Relaxed structures from a DFT study of the reaction C2H5* → C2H5(g) (desorption of a radical) at a surface Ga atom on otherwise H-covered GaN(0001)

They can include metastable forms and reference structures, such as a clean host or a free molecule. Learned potentials proposed many of the starting structures, and made any amorphous part.

A slab (B3C2F9Ga48H22N48), relaxed in r2SCAN+rVV10 with the first 45 atoms held:
132
Lattice="11.0051 0 0 -5.5026 9.5307 0 0 0 27.5" pbc="T T F"
F 3.091 1.156 6
F 8.459 2.099 6
F -0.544 3.099 6
F -2.412 4.332 6
F 2.956 5.276 6
F 4.958 6.276 6
F 3.091 7.509 6
F -2.546 8.453 6
F -0.544 9.453 6
B 3.668 0 6.457
B -1.834 3.177 6.457
B 3.668 6.354 6.457
H 9.171 0 6.987
H 0.917 1.588 6.987
H 6.42 1.588 6.987
H 3.668 3.177 6.987
H 0.917 4.765 6.987
H 6.42 4.765 6.987
H -1.834 6.354 6.987
H -4.585 7.942 6.987
H 0.917 7.942 6.987
N 3.668 0 7.997
N 9.171 0 7.997
N 0.917 1.588 7.997
N 6.42 1.588 7.997
N -1.834 3.177 7.997
N 3.668 3.177 7.997
N 0.917 4.765 7.997
N 6.42 4.765 7.997
N -1.834 6.354 7.997
N 3.668 6.354 7.997
N -4.585 7.942 7.997
N 0.917 7.942 7.997
Ga 1.834 0 8.635
Ga 7.337 0 8.635
Ga -0.917 1.588 8.635
Ga 4.586 1.588 8.635
Ga 1.834 3.177 8.635
Ga 7.337 3.177 8.635
Ga -0.917 4.765 8.635
Ga 4.585 4.765 8.635
Ga -3.668 6.354 8.635
Ga 1.834 6.354 8.635
Ga -0.917 7.942 8.635
Ga 4.585 7.942 8.635
N 1.829 0 10.578
N -0.914 1.585 10.579
N 4.587 1.592 10.578
N 1.835 3.177 10.566
N 7.332 3.18 10.579
N -0.914 4.772 10.579
N 4.586 4.761 10.58
N -3.668 6.354 10.567
N 1.831 6.354 10.582
N -0.915 7.938 10.578
N 4.589 7.943 10.58
N 1.834 9.529 10.564
Ga 0.92 1.589 11.227
Ga 6.421 1.587 11.221
Ga -1.833 3.179 11.218
Ga 3.668 3.177 11.229
Ga 0.919 4.764 11.227
Ga 6.417 4.769 11.228
Ga -1.835 6.356 11.229
Ga 3.669 6.351 11.229
Ga -4.584 7.943 11.229
Ga 0.915 7.942 11.227
Ga -1.835 9.53 11.222
Ga 3.668 9.528 11.221
N 0.922 1.594 13.162
N 6.427 1.582 13.153
N -1.832 3.182 13.18
N 3.663 3.173 13.165
N 0.923 4.76 13.164
N 6.415 4.776 13.166
N 3.67 6.349 13.197
N -1.841 6.357 13.167
N -4.579 7.94 13.166
N 0.914 7.947 13.163
N -1.836 9.529 13.18
N 3.663 9.525 13.154
Ga 1.815 0.003 13.815
Ga 4.602 1.601 13.801
Ga 10.098 1.564 13.788
Ga 7.31 3.181 13.79
Ga 4.594 4.732 13.825
Ga -0.901 4.793 13.803
Ga 1.806 6.356 13.807
Ga -0.911 7.928 13.819
Ga 4.602 7.964 13.806
Ga 1.835 9.528 13.843
Ga 1.836 3.175 13.859
Ga -3.669 6.356 13.857
N 4.622 1.596 15.739
N 10.083 1.566 15.74
N 7.317 3.191 15.742
N 1.813 0.012 15.772
N 1.836 3.175 15.771
N 4.586 4.729 15.803
N -0.902 4.79 15.765
N -3.67 6.357 15.768
N 1.809 6.358 15.766
N -0.913 7.93 15.777
N 4.601 7.959 15.765
N 1.84 9.525 15.751
Ga -1.834 3.181 16.026
Ga 3.667 6.351 16.047
Ga 3.672 0.015 16.113
Ga 0.901 1.616 16.501
Ga 6.453 1.575 16.484
Ga 3.652 3.13 16.549
Ga 0.933 4.746 16.516
Ga 6.437 4.786 16.52
Ga -1.858 6.357 16.524
Ga -4.57 7.929 16.52
Ga 0.926 7.969 16.516
Ga 3.643 9.529 16.511
H 0.781 1.614 18.044
H 6.526 1.634 18.029
H 9.181 0.002 18.058
H 0.921 4.786 18.066
H 6.447 4.753 18.07
H -1.83 6.351 18.072
H -4.581 7.961 18.07
H 0.919 7.959 18.066
H 2.806 0.704 18.323
H 4.601 0.756 18.486
C 3.651 2.732 18.494
C 3.658 1.228 18.784
H 2.764 3.188 18.94
H 4.522 3.194 18.963
H 3.553 1.009 19.85
